Relaxed surfaces of Ga2InTe3 (C2/m)

Miller indices refer to the conventional cell with roughly a = 24.9 Å, b = 4.2 Å, c = 8.2 Å, beta = 96.3°. A slab's termination, or an adsorbate's site, needn't be the most stable one. Unless it was free, the lattice is the bulk crystal's, which may come from another functional.

A (001) slab (8 Ga, 4 In and 12 Te atoms), relaxed in r2SCAN+rVV10:
24
Lattice="4.1543 0 0 2.0772 12.398 0 0 0 27.3324" pbc="T T F"
Te 4.154 7.436 7.114
Te 2.077 11.08 7.565
Te 2.077 3.798 7.822
Ga 2.077 8.554 8.383
Ga 4.154 5.278 8.644
In 4.154 11.828 9.348
In 2.077 2.088 10.129
Ga 2.077 8.635 10.803
Ga 4.154 5.348 11.058
Te 4.154 10.116 11.645
Te 4.154 2.837 11.919
Te 2.077 6.464 12.311
Te 4.154 8.149 15.021
Te 2.077 11.776 15.413
Te 2.077 4.496 15.688
Ga 2.077 9.265 16.274
Ga 4.154 5.977 16.53
In 2.077 0.127 17.203
In 2.077 2.785 17.985
Ga 2.077 9.335 18.688
Ga 4.154 6.059 18.949
Te 4.154 10.815 19.511
Te 4.154 3.533 19.767
Te 2.077 7.177 20.219
